Relaxed structures from a DFT study of C at the coincidence interface of Rh(111) with β-Si3N4(0001)

They can include metastable forms and reference structures, such as a clean host or a free molecule. Learned potentials proposed many of the starting structures, and made any amorphous part.

A periodic cell (CN96Rh124Si72), relaxed in r2SCAN with the first 67 atoms held:
293
Lattice="13.4368 0 0 -6.7184 11.6366 0 0 0 22.7301" pbc="T T T"
Rh 10.272 2.327 1.402
Rh 6.217 4.758 1.366
Rh -0.51 6.887 1.366
Rh 3.595 9.337 1.402
Rh -5.709 11.634 1.366
Rh -0.433 11.614 1.402
Rh -0.466 2.345 1.535
Rh 4.921 2.306 1.535
Rh 8.904 4.659 1.485
Rh 2.261 6.991 1.535
Rh -1.768 9.264 1.485
Rh 6.298 9.356 1.485
Rh 11.728 0.051 1.618
Rh 7.529 2.377 1.618
Rh 0.896 9.215 1.618
Rh 3.647 0.031 1.661
Rh 8.957 0.002 1.681
Rh 2.267 2.318 1.717
Rh -1.8 4.586 1.661
Rh 0.871 4.637 1.717
Rh 3.578 4.687 1.717
Rh -3.114 6.835 1.651
Rh 4.869 7.025 1.661
Rh 7.474 7.039 1.651
Rh -4.362 9.404 1.651
N 11.208 1.064 20.898
N 2.041 1.397 20.892
N 6.912 1.42 20.898
N 4.489 4.951 20.892
N 0.186 5.294 20.892
N 8.804 5.269 20.897
N -2.246 8.872 20.897
N 6.876 9.138 20.897
N 2.033 9.158 20.898
Si 5.164 1.6 20.961
Si -1.199 2.488 20.961
Si 9.484 3.67 20.998
Si -1.53 5.523 21.014
Si 5.545 6.323 21.014
Si 2.751 7.554 20.961
Si 5.152 9.348 20.998
Si -1.201 10.26 20.998
Si -4.018 11.432 21.014
N -2.229 3.908 21.07
N 4.496 7.736 21.07
N -2.269 11.634 21.07
N 2.239 3.881 22.198
N 8.957 0.002 22.286
Si 10.708 0.246 22.33
Si 7.87 1.396 22.33
Si 1.521 2.25 22.301
N -0.155 2.424 22.279
N 4.697 2.535 22.279
Si 4.01 4.075 22.301
Si 1.185 5.318 22.301
N 2.175 6.682 22.279
N -4.48 7.76 22.282
Si 1.574 10 22.33
N 9.006 2.753 22.417
Si 8.342 6.039 22.371
N 6.59 6.101 22.415
N -1.86 6.539 22.415
Si -2.683 8.087 22.371
Si 7.775 9.152 22.371
N 4.597 10.22 22.417
N -0.169 10.305 22.417
N -4.733 10.638 22.415
Rh 6.297 1.534 3.689
Rh 11.632 1.553 3.686
Rh -3.089 8.516 3.749
Rh 2.266 8.56 3.689
Rh 0.898 1.533 3.769
Rh 3.645 1.551 3.821
Rh 8.969 1.566 3.795
Rh -0.46 3.839 3.826
Rh 4.965 3.88 3.759
Rh 7.621 3.885 3.813
Rh 10.31 3.86 3.805
Rh -1.768 6.193 3.792
Rh 0.898 6.227 3.76
Rh 3.575 6.244 3.822
Rh 6.268 6.201 3.795
Rh 8.939 6.184 3.753
Rh -0.439 8.52 3.804
Rh 4.928 8.549 3.795
Rh 7.626 8.568 3.751
Rh -4.457 10.875 3.794
Rh -1.751 10.862 3.802
Rh 0.9 10.856 3.796
Rh 3.611 10.858 3.793
Rh 6.299 10.865 3.81
Rh 2.252 3.89 3.883
Rh 10.34 0.774 5.94
Rh 4.945 5.408 5.949
Rh -4.455 7.756 5.887
Rh -0.435 0.784 5.981
Rh 2.247 0.788 5.95
Rh 4.974 0.791 5.968
Rh 7.644 0.79 5.951
Rh -1.77 3.079 5.992
Rh 0.896 3.104 6.011
Rh 3.614 3.08 6.008
Rh 6.299 3.085 5.993
Rh 8.988 3.113 6
Rh -3.117 5.434 5.968
Rh -0.406 5.44 5.953
Rh 7.627 5.427 5.97
Rh 2.273 5.455 6.019
Rh -1.756 7.754 5.973
Rh 0.935 7.766 5.968
Rh 3.591 7.775 5.979
Rh 6.299 7.762 5.962
Rh -5.792 10.093 5.972
Rh -3.108 10.079 5.957
Rh -0.427 10.083 5.994
Rh 2.257 10.084 5.95
Rh 4.966 10.081 5.976
Rh 0.905 0.004 8.143
Rh 3.592 0.023 8.09
Rh 6.296 0.037 8.135
Rh 9.017 0.002 8.114
Rh 3.619 4.632 8.147
Rh 6.3 4.626 8.14
Rh -1.714 4.678 8.101
Rh 4.947 6.94 8.088
Rh -3.136 7.011 8.146
Rh -0.361 7.011 8.138
Rh 7.68 7.001 8.139
Rh -4.439 9.26 8.132
Rh 3.593 9.305 8.136
Rh 2.255 2.322 8.16
Rh 10.372 2.315 8.157
Rh 7.69 2.365 8.215
Rh 0.934 4.67 8.176
Rh 9.023 4.674 8.181
Rh -1.769 9.34 8.181
Rh 0.95 9.314 8.169
Rh 6.3 9.271 8.179
Rh 4.995 11.593 8.178
Rh -0.397 2.33 8.276
Rh 4.958 2.336 8.27
Rh 2.274 6.99 8.289
Rh 6.338 6.204 10.195
Rh -1.762 6.297 10.188
Rh 4.774 8.387 10.243
Rh -4.468 10.798 10.175
Rh 9.061 1.569 10.349
Rh 2.272 3.855 10.289
Rh 10.508 3.869 10.289
Rh 3.634 10.803 10.292
Rh 0.99 10.929 10.297
Rh -1.79 10.998 10.314
Rh 11.698 1.395 10.376
Rh 6.445 1.614 10.383
Rh 3.536 6.064 10.426
Rh 9.025 6.213 10.449
Rh -0.326 8.561 10.404
Rh 0.969 1.462 10.493
Rh 3.588 1.676 10.474
Rh -0.274 3.812 10.535
Rh 5.016 3.909 10.538
Rh 7.714 3.928 10.48
Rh -3.105 8.546 10.486
Rh 7.614 8.487 10.467
Rh 6.318 10.756 10.486
Rh 0.882 6.216 10.569
C 1.158 9.36 11.3
Si 2.653 7.375 12.204
N 2.04 1.367 12.291
Si 9.29 3.683 12.324
N 4.463 4.979 12.276
N 0.104 5.262 12.294
N 8.58 5.262 12.264
Si -1.614 5.583 12.324
Si 5.498 6.382 12.296
N 4.42 7.845 12.327
N 1.897 9.021 12.339
N 6.878 9.289 12.267
Si 5.149 9.494 12.283
Si -4.056 11.379 12.317
N 11.159 1.24 12.387
N 6.73 1.421 12.409
Si 5.047 1.585 12.37
Si -1.238 2.598 12.373
N 11.046 3.972 12.384
N -2.329 8.768 12.371
Si -1.246 10.07 12.36
N -2.273 11.526 12.39
N 8.906 0 13.614
N 2.197 3.882 13.6
Si 10.656 0.253 13.673
Si 7.832 1.407 13.682
Si 1.517 2.278 13.678
Si 3.924 4.091 13.681
Si 1.145 5.263 13.688
Si 8.153 6.159 13.688
N 2.193 6.671 13.736
N 8.866 7.749 13.672
Si 7.87 9.189 13.694
N 4.646 10.283 13.74
N -0.218 2.506 13.771
N 4.583 2.477 13.782
N 8.853 2.829 13.758
N -2.087 6.363 13.797
N 6.437 6.373 13.755
Si -2.837 7.929 13.752
Si 1.502 10.049 13.758
N -0.235 10.148 13.765
N -4.537 10.58 13.777
N 8.663 5.294 15.143
N 4.431 7.772 15.143
N 4.444 -0.001 15.161
N 11.162 1.042 15.167
N 1.969 1.418 15.151
N 6.897 1.421 15.175
Si 5.151 1.613 15.189
Si -1.237 2.458 15.188
Si 9.396 3.692 15.174
N 11.152 3.875 15.16
N 4.443 4.917 15.151
N 0.182 5.31 15.161
Si -1.571 5.484 15.201
Si 5.462 6.35 15.186
Si 2.694 7.557 15.157
N -2.291 8.789 15.191
N 1.989 9.172 15.167
N 6.891 9.206 15.158
Si 5.144 9.385 15.167
Si -1.249 10.203 15.195
Si -4.027 11.452 15.189
N 8.926 -0.001 16.588
Si 10.675 0.193 16.601
Si 7.888 1.42 16.601
Si 1.501 2.269 16.595
N -0.25 2.444 16.62
N 4.685 2.469 16.627
N 8.913 2.852 16.625
N 2.209 3.88 16.582
Si 3.958 4.072 16.598
Si 1.169 5.299 16.596
Si 8.21 6.149 16.596
N -2.04 6.342 16.646
N 6.459 6.328 16.621
N 2.197 6.729 16.606
N 8.919 7.758 16.605
Si -2.77 7.947 16.629
Si 7.881 9.18 16.599
Si 1.503 10.028 16.611
N -0.251 10.191 16.627
N 4.679 10.225 16.623
N -4.526 10.61 16.632
N 11.191 1.026 18.045
N 1.982 1.409 18.038
N 4.478 4.91 18.04
N 0.2 5.325 18.046
N 8.698 5.29 18.039
N 1.982 9.169 18.044
N 6.914 9.198 18.05
N 6.923 1.439 18.05
Si 5.168 1.609 18.065
Si -1.221 2.461 18.065
Si 9.43 3.689 18.071
N 11.177 3.882 18.089
Si -1.553 5.493 18.092
Si 5.503 6.34 18.083
Si 2.714 7.565 18.052
N 4.461 7.758 18.08
N -2.247 8.79 18.061
Si 5.164 9.368 18.072
Si -1.222 10.219 18.082
Si -4.013 11.442 18.082
N -2.261 11.635 18.086
N 8.948 0.001 19.506
Si 10.697 0.184 19.484
Si 7.916 1.425 19.48
Si 1.515 2.268 19.477
N -0.235 2.452 19.491
N 4.698 2.46 19.497
N 8.952 2.845 19.523
N 2.23 3.88 19.49
Si 3.982 4.067 19.48
Si 1.193 5.306 19.475
Si 8.248 6.144 19.49
N 6.498 6.319 19.526
N -2.019 6.358 19.538
N 2.227 6.729 19.49
N 8.946 7.758 19.513
Si -2.745 7.958 19.502
Si 7.899 9.172 19.489
Si 1.515 10.031 19.483
N -0.233 10.219 19.522
N 4.688 10.212 19.525
N -4.513 10.6 19.532

A slab (CN96Rh125Si72), relaxed in r2SCAN with the first 67 atoms held:
294
Lattice="13.4368 0 0 -6.7184 11.6366 0 0 0 34" pbc="T T F"
N 11.208 1.063 15.329
N 2.041 1.396 15.323
N 6.912 1.42 15.329
N 4.489 4.951 15.323
N 0.187 5.293 15.323
N 8.804 5.268 15.328
N -2.246 8.872 15.328
N 6.876 9.137 15.328
N 2.033 9.157 15.329
Si 5.164 1.599 15.392
Si -1.199 2.487 15.392
Si 9.484 3.669 15.429
Si -1.53 5.523 15.445
Si 5.546 6.323 15.445
Si 2.751 7.554 15.392
Si 5.152 9.348 15.429
Si -1.201 10.26 15.429
Si -4.018 11.432 15.445
N -2.229 3.907 15.501
N 4.496 7.736 15.501
N -2.269 11.634 15.501
N 2.239 3.88 16.629
N 8.957 0.001 16.717
Si 1.521 2.249 16.732
N -0.155 2.424 16.71
N 4.697 2.535 16.71
Si 4.01 4.074 16.732
Si 1.185 5.317 16.732
N 2.175 6.682 16.71
N -4.48 7.759 16.713
Si 10.708 0.245 16.761
Si 7.87 1.396 16.761
N 9.006 2.753 16.848
Si 8.342 6.039 16.802
N 6.59 6.101 16.846
N -1.86 6.539 16.846
Si -2.683 8.087 16.802
Si 7.775 9.151 16.802
Si 1.574 9.999 16.761
N 4.597 10.22 16.848
N -0.169 10.304 16.848
N -4.733 10.638 16.846
Rh 6.217 4.757 18.527
Rh -0.51 6.887 18.527
Rh -5.709 11.633 18.527
Rh 10.272 2.327 18.563
Rh 8.904 4.658 18.646
Rh -1.767 9.263 18.646
Rh 3.595 9.336 18.563
Rh 6.298 9.356 18.646
Rh -0.433 11.614 18.563
Rh -0.466 2.344 18.696
Rh 4.921 2.306 18.696
Rh 2.261 6.99 18.696
Rh 3.647 0.03 18.823
Rh 8.957 0.001 18.842
Rh 11.728 0.05 18.779
Rh 7.529 2.376 18.779
Rh -1.799 4.586 18.823
Rh -3.114 6.835 18.813
Rh 4.869 7.025 18.823
Rh 7.474 7.038 18.813
Rh 0.896 9.214 18.779
Rh -4.362 9.404 18.813
Rh 2.267 2.317 18.878
Rh 0.871 4.637 18.878
Rh 3.578 4.686 18.878
N 4.479 -0.001 6.502
N -2.242 3.881 6.501
N 4.48 7.76 6.501
N 11.188 1.039 6.701
N 2.023 1.425 6.703
N 6.942 1.414 6.701
N 4.473 4.921 6.703
N 0.221 5.294 6.703
N 8.741 5.308 6.708
N -2.248 8.797 6.708
N 2.022 9.186 6.701
N 6.943 9.172 6.708
Si 5.361 1.446 6.944
Si 12.007 2.394 6.943
Si 2.786 7.801 6.944
Si 2.787 0.04 6.952
Si 9.504 3.922 6.95
Si -1.36 5.325 6.952
Si 5.29 6.274 6.952
Si 5.361 9.204 6.95
Si -1.43 10.15 6.95
N 8.957 0.001 8.095
Si 10.698 0.184 8.065
Si 7.929 1.417 8.065
Si 1.528 2.28 8.065
N 2.239 3.88 8.097
Si 3.98 4.064 8.065
Si 1.209 5.296 8.065
Si 8.245 6.16 8.071
N -4.48 7.759 8.104
Si -2.739 7.942 8.071
Si 7.929 9.175 8.071
Si 1.527 10.039 8.065
N 4.666 2.42 8.159
N -0.239 2.508 8.159
N 9.008 2.833 8.166
N -2.054 6.299 8.169
N 6.48 6.388 8.169
N 2.29 6.712 8.159
N 4.666 10.178 8.166
N -0.239 10.266 8.166
N -4.428 10.59 8.169
N 4.478 0.001 9.572
N 11.226 0.994 9.583
N 1.965 1.417 9.585
N 6.963 1.47 9.583
Si 5.214 1.614 9.627
Si -1.211 2.436 9.627
Si 9.432 3.71 9.637
N -2.241 3.88 9.572
N 4.508 4.874 9.585
N 0.243 5.348 9.585
N 8.683 5.297 9.59
Si -1.506 5.494 9.64
Si 5.509 6.316 9.64
Si 2.714 7.59 9.627
N 4.479 7.759 9.572
N -2.211 8.752 9.59
N 1.964 9.177 9.583
N 6.962 9.227 9.59
Si 5.214 9.372 9.637
Si -1.211 10.194 9.637
Si -4.005 11.467 9.64
N 8.957 0.001 11.034
Si 10.702 0.186 11.025
Si 7.925 1.42 11.025
Si 1.527 2.274 11.025
N 2.239 3.88 11.038
Si 3.985 4.066 11.025
Si 1.204 5.299 11.025
Si 8.246 6.154 11.033
N -4.48 7.759 11.044
Si -2.734 7.946 11.033
Si 7.923 9.177 11.033
Si 1.526 10.034 11.025
N -0.227 2.454 11.051
N 4.706 2.458 11.051
N 8.956 2.849 11.064
N -2.013 6.338 11.068
N 6.493 6.333 11.068
N 2.237 6.728 11.051
N -0.227 10.213 11.064
N 4.706 10.214 11.064
N -4.483 10.606 11.068
N 4.475 -0.001 12.518
N 11.214 1.024 12.472
N 1.995 1.408 12.473
N 6.943 1.444 12.472
Si 5.189 1.607 12.495
Si -1.205 2.461 12.495
Si 9.451 3.693 12.513
N -2.24 3.884 12.518
N 4.502 4.904 12.473
N 0.22 5.327 12.473
N 8.719 5.291 12.48
Si -1.53 5.494 12.521
Si 5.521 6.337 12.521
Si 2.732 7.572 12.495
N 4.481 7.757 12.518
N -2.223 8.787 12.48
N 1.996 9.172 12.472
N 6.939 9.199 12.48
Si 5.189 9.364 12.513
Si -1.205 10.22 12.513
Si -3.993 11.446 12.521
N 8.957 0.001 13.94
Si 10.706 0.185 13.911
Si 7.924 1.423 13.911
Si 1.523 2.269 13.908
N -0.227 2.453 13.925
N 4.707 2.458 13.925
N 2.239 3.88 13.927
Si 3.992 4.066 13.908
Si 1.202 5.305 13.908
Si 8.258 6.146 13.924
N 2.236 6.729 13.924
N -4.48 7.759 13.948
Si -2.733 7.96 13.924
Si 7.91 9.171 13.924
Si 1.524 10.032 13.911
N 8.962 2.843 13.956
N 6.509 6.32 13.964
N -2.009 6.358 13.964
N -0.225 10.221 13.956
N 4.697 10.213 13.956
N -4.502 10.599 13.964
Rh 6.289 1.526 20.849
Rh 11.616 1.545 20.849
Rh 0.888 1.522 20.922
Rh 4.948 3.886 20.922
Rh 0.876 6.217 20.921
Rh 8.921 6.186 20.914
Rh -3.104 8.508 20.913
Rh 2.249 8.555 20.851
Rh 7.616 8.568 20.912
Rh 3.634 1.54 20.97
Rh 8.954 1.555 20.958
Rh -0.481 3.838 20.98
Rh 2.238 3.875 21.032
Rh 7.599 3.891 20.963
Rh 10.286 3.853 20.951
Rh -1.787 6.184 20.962
Rh 6.25 6.206 20.964
Rh 3.563 6.253 20.98
Rh -0.453 8.506 20.963
Rh 4.915 8.555 20.951
Rh 0.893 10.847 20.96
Rh -4.469 10.873 20.964
Rh -1.764 10.854 20.954
Rh 3.593 10.855 20.963
Rh 6.288 10.86 20.969
Rh -0.438 0.777 23.127
Rh 2.245 0.774 23.148
Rh 4.939 0.772 23.141
Rh 7.611 0.78 23.122
Rh 10.303 0.766 23.13
Rh 6.268 3.104 23.133
Rh 8.948 3.103 23.145
Rh 11.636 3.081 23.144
Rh -0.449 5.419 23.149
Rh 4.923 5.421 23.142
Rh 10.289 5.416 23.129
Rh 0.889 7.745 23.136
Rh 3.573 7.762 23.142
Rh 6.268 7.768 23.131
Rh 8.956 7.751 23.093
Rh -5.8 10.09 23.148
Rh -3.122 10.072 23.131
Rh -0.455 10.068 23.138
Rh 2.23 10.08 23.131
Rh 4.941 10.088 23.147
Rh 0.885 3.099 23.165
Rh 3.585 3.088 23.166
Rh 2.242 5.428 23.161
Rh 7.594 5.434 23.153
Rh -1.79 7.733 23.152
Rh -0.46 2.316 25.309
Rh 2.24 2.321 25.331
Rh 4.935 2.316 25.306
Rh 7.613 2.313 25.321
Rh 10.294 2.312 25.307
Rh -1.799 4.643 25.322
Rh 0.895 4.647 25.337
Rh 3.58 4.649 25.335
Rh 6.267 4.645 25.322
Rh 8.953 4.647 25.317
Rh -3.144 6.971 25.294
Rh -0.439 6.978 25.325
Rh 2.248 6.99 25.316
Rh 4.918 6.985 25.329
Rh 7.609 6.988 25.299
Rh -4.474 9.296 25.297
Rh -1.787 9.298 25.317
Rh 0.906 9.304 25.327
Rh 3.586 9.31 25.293
Rh 6.263 9.307 25.325
Rh -5.827 11.634 25.321
Rh -3.128 11.626 25.317
Rh -0.443 11.627 25.299
Rh 2.239 11.622 25.321
Rh 4.923 11.627 25.332
Rh 3.587 1.544 27.475
Rh 6.262 1.549 27.469
Rh 0.903 1.554 27.473
Rh 8.941 1.562 27.48
Rh 11.654 1.568 27.481
Rh -0.457 3.871 27.479
Rh 2.237 3.863 27.489
Rh 4.929 3.862 27.472
Rh 7.614 3.874 27.475
Rh 10.299 3.881 27.472
Rh 3.582 6.148 27.473
Rh -1.798 6.2 27.457
Rh 0.882 6.184 27.483
Rh 6.284 6.18 27.47
Rh 8.962 6.201 27.458
Rh -3.138 8.524 27.457
Rh -0.475 8.527 27.491
Rh 2.165 8.49 27.546
Rh 5.006 8.49 27.548
Rh 7.644 8.527 27.475
Rh -4.468 10.859 27.459
Rh -1.804 10.856 27.473
Rh 0.844 10.883 27.463
Rh 3.582 10.939 27.547
Rh 6.327 10.886 27.471
C 3.587 9.301 28.474

A slab (CN96Rh125Si72), relaxed in r2SCAN with the first 67 atoms held:
294
Lattice="13.4368 0 0 -6.7184 11.6366 0 0 0 34" pbc="T T F"
N 11.208 1.063 15.329
N 2.041 1.396 15.323
N 6.912 1.42 15.329
N 4.489 4.951 15.323
N 0.187 5.293 15.323
N 8.804 5.268 15.328
N -2.246 8.872 15.328
N 6.876 9.137 15.328
N 2.033 9.157 15.329
Si 5.164 1.599 15.392
Si -1.199 2.487 15.392
Si 9.484 3.669 15.429
Si -1.53 5.523 15.445
Si 5.546 6.323 15.445
Si 2.751 7.554 15.392
Si 5.152 9.348 15.429
Si -1.201 10.26 15.429
Si -4.018 11.432 15.445
N -2.229 3.907 15.501
N 4.496 7.736 15.501
N -2.269 11.634 15.501
N 2.239 3.88 16.629
N 8.957 0.001 16.717
Si 1.521 2.249 16.732
N -0.155 2.424 16.71
N 4.697 2.535 16.71
Si 4.01 4.074 16.732
Si 1.185 5.317 16.732
N 2.175 6.682 16.71
N -4.48 7.759 16.713
Si 10.708 0.245 16.761
Si 7.87 1.396 16.761
N 9.006 2.753 16.848
Si 8.342 6.039 16.802
N 6.59 6.101 16.846
N -1.86 6.539 16.846
Si -2.683 8.087 16.802
Si 7.775 9.151 16.802
Si 1.574 9.999 16.761
N 4.597 10.22 16.848
N -0.169 10.304 16.848
N -4.733 10.638 16.846
Rh 6.217 4.757 18.527
Rh -0.51 6.887 18.527
Rh -5.709 11.633 18.527
Rh 10.272 2.327 18.563
Rh 8.904 4.658 18.646
Rh -1.767 9.263 18.646
Rh 3.595 9.336 18.563
Rh 6.298 9.356 18.646
Rh -0.433 11.614 18.563
Rh -0.466 2.344 18.696
Rh 4.921 2.306 18.696
Rh 2.261 6.99 18.696
Rh 3.647 0.03 18.823
Rh 8.957 0.001 18.842
Rh 11.728 0.05 18.779
Rh 7.529 2.376 18.779
Rh -1.799 4.586 18.823
Rh -3.114 6.835 18.813
Rh 4.869 7.025 18.823
Rh 7.474 7.038 18.813
Rh 0.896 9.214 18.779
Rh -4.362 9.404 18.813
Rh 2.267 2.317 18.878
Rh 0.871 4.637 18.878
Rh 3.578 4.686 18.878
N 4.478 -0.001 6.502
N -2.242 3.881 6.502
N 4.48 7.76 6.502
N 11.189 1.04 6.701
N 2.023 1.425 6.703
N 6.942 1.415 6.701
N 4.473 4.921 6.703
N 0.22 5.295 6.703
N 8.74 5.308 6.708
N -2.248 8.797 6.708
N 2.022 9.186 6.701
N 6.943 9.173 6.708
Si 5.361 1.446 6.944
Si 12.007 2.394 6.944
Si 2.786 7.801 6.943
Si 2.787 0.04 6.952
Si 9.503 3.922 6.95
Si -1.36 5.325 6.952
Si 5.29 6.274 6.952
Si 5.361 9.204 6.95
Si -1.43 10.15 6.951
N 8.957 0.001 8.095
Si 10.698 0.184 8.064
Si 7.929 1.417 8.064
Si 1.528 2.28 8.065
N 2.239 3.88 8.095
Si 3.98 4.064 8.065
Si 1.209 5.296 8.065
Si 8.245 6.16 8.071
N -4.48 7.759 8.103
Si -2.739 7.942 8.071
Si 7.929 9.175 8.071
Si 1.527 10.039 8.064
N 4.666 2.42 8.159
N -0.239 2.508 8.159
N 9.008 2.833 8.167
N -2.054 6.299 8.169
N 6.48 6.388 8.169
N 2.29 6.712 8.159
N 4.666 10.178 8.166
N -0.239 10.266 8.167
N -4.428 10.59 8.17
N 4.478 0.001 9.573
N 11.226 0.994 9.583
N 1.965 1.418 9.584
N 6.963 1.469 9.583
Si 5.214 1.614 9.627
Si -1.211 2.437 9.627
Si 9.432 3.711 9.637
N -2.241 3.88 9.573
N 4.508 4.875 9.584
N 0.243 5.348 9.584
N 8.683 5.298 9.59
Si -1.506 5.494 9.64
Si 5.509 6.316 9.64
Si 2.714 7.59 9.627
N 4.479 7.759 9.572
N -2.211 8.752 9.59
N 1.964 9.177 9.583
N 6.962 9.227 9.59
Si 5.214 9.372 9.637
Si -1.211 10.194 9.637
Si -4.005 11.467 9.64
N 8.957 0.001 11.034
Si 10.702 0.186 11.025
Si 7.925 1.42 11.025
Si 1.527 2.274 11.025
N 2.239 3.88 11.037
Si 3.985 4.067 11.025
Si 1.204 5.299 11.025
Si 8.246 6.154 11.033
N -4.48 7.759 11.044
Si -2.735 7.946 11.033
Si 7.923 9.177 11.033
Si 1.526 10.035 11.025
N -0.227 2.454 11.051
N 4.707 2.458 11.051
N 8.956 2.85 11.064
N -2.012 6.338 11.067
N 6.493 6.333 11.067
N 2.237 6.729 11.05
N -0.227 10.213 11.064
N 4.706 10.215 11.064
N -4.483 10.606 11.067
N 4.475 -0.001 12.518
N 11.214 1.024 12.472
N 1.995 1.408 12.473
N 6.943 1.444 12.472
Si 5.189 1.607 12.495
Si -1.205 2.461 12.495
Si 9.451 3.693 12.513
N -2.24 3.884 12.518
N 4.502 4.905 12.472
N 0.22 5.327 12.472
N 8.72 5.291 12.48
Si -1.53 5.494 12.521
Si 5.521 6.337 12.521
Si 2.732 7.572 12.495
N 4.481 7.757 12.518
N -2.224 8.787 12.48
N 1.996 9.172 12.472
N 6.939 9.199 12.48
Si 5.189 9.364 12.513
Si -1.205 10.22 12.513
Si -3.993 11.446 12.521
N 8.957 0.001 13.94
Si 10.706 0.185 13.911
Si 7.924 1.424 13.911
Si 1.523 2.27 13.908
N -0.227 2.453 13.924
N 4.707 2.458 13.924
N 2.239 3.88 13.927
Si 3.992 4.066 13.908
Si 1.202 5.305 13.908
Si 8.258 6.146 13.924
N 2.236 6.729 13.924
N -4.48 7.759 13.948
Si -2.733 7.96 13.924
Si 7.91 9.171 13.924
Si 1.524 10.032 13.911
N 8.962 2.843 13.956
N 6.509 6.32 13.964
N -2.009 6.358 13.964
N -0.225 10.221 13.956
N 4.698 10.213 13.956
N -4.502 10.6 13.964
Rh 0.885 1.52 20.919
Rh 6.291 1.524 20.852
Rh 11.611 1.542 20.85
Rh 4.95 3.885 20.917
Rh 0.876 6.221 20.923
Rh 8.921 6.185 20.913
Rh -3.104 8.507 20.912
Rh 2.248 8.556 20.852
Rh 7.616 8.568 20.912
Rh 3.633 1.537 20.973
Rh 8.952 1.553 20.96
Rh -0.482 3.837 20.975
Rh 2.238 3.876 21.029
Rh 7.599 3.89 20.962
Rh 10.285 3.852 20.951
Rh -1.786 6.184 20.962
Rh 6.25 6.206 20.963
Rh 3.566 6.254 20.982
Rh -0.453 8.508 20.967
Rh 4.914 8.555 20.95
Rh -1.762 10.849 20.955
Rh 0.892 10.847 20.964
Rh -4.468 10.87 20.958
Rh 3.589 10.855 20.966
Rh 6.285 10.856 20.97
Rh -0.435 0.776 23.115
Rh 2.243 0.773 23.142
Rh 4.935 0.777 23.123
Rh 7.611 0.773 23.134
Rh 10.306 0.765 23.133
Rh 6.265 3.105 23.131
Rh 8.946 3.103 23.143
Rh 11.637 3.083 23.141
Rh -0.449 5.418 23.146
Rh 4.919 5.426 23.146
Rh 7.595 5.434 23.15
Rh 10.288 5.415 23.128
Rh 0.892 7.743 23.142
Rh 3.569 7.765 23.148
Rh 6.266 7.768 23.13
Rh 8.957 7.752 23.091
Rh -3.123 10.074 23.129
Rh 2.234 10.076 23.143
Rh 0.886 3.099 23.16
Rh 3.585 3.089 23.16
Rh 2.242 5.422 23.152
Rh -1.789 7.734 23.153
Rh -5.807 10.091 23.153
Rh -0.451 10.071 23.153
Rh 4.936 10.088 23.153
Rh 0.889 -0.001 25.315
Rh -0.457 2.316 25.304
Rh 2.241 2.32 25.328
Rh 4.932 2.312 25.304
Rh 7.609 2.31 25.324
Rh 10.294 2.312 25.306
Rh -1.798 4.641 25.318
Rh 0.895 4.644 25.333
Rh 3.577 4.648 25.33
Rh 6.265 4.641 25.317
Rh 8.953 4.646 25.312
Rh -3.143 6.971 25.293
Rh -0.441 6.976 25.325
Rh 2.241 6.987 25.315
Rh 4.921 6.983 25.325
Rh 7.613 6.985 25.291
Rh -4.473 9.299 25.294
Rh -1.787 9.302 25.322
Rh 0.902 9.303 25.334
Rh 3.581 9.312 25.32
Rh 6.268 9.306 25.321
Rh -3.129 11.628 25.316
Rh -0.443 11.627 25.309
Rh 2.239 11.624 25.324
Rh 4.923 11.635 25.329
Rh 0.903 1.549 27.469
Rh 3.578 1.545 27.473
Rh 6.262 1.554 27.47
Rh 8.955 1.603 27.472
Rh 11.648 1.563 27.47
Rh -0.453 3.868 27.478
Rh 2.238 3.866 27.484
Rh 4.923 3.871 27.472
Rh 7.608 3.883 27.474
Rh 10.3 3.884 27.471
Rh -1.799 6.194 27.457
Rh 0.882 6.19 27.472
Rh 3.595 6.193 27.476
Rh 6.277 6.191 27.457
Rh 8.955 6.2 27.452
Rh -3.152 8.525 27.459
Rh -0.506 8.493 27.484
Rh 4.984 8.498 27.481
Rh 7.63 8.526 27.459
Rh -4.483 10.858 27.457
Rh -1.813 10.852 27.477
Rh 6.292 10.856 27.479
Rh 2.239 8.428 27.606
Rh 0.801 10.902 27.596
Rh 3.68 10.907 27.598
C 2.243 10.092 28.468
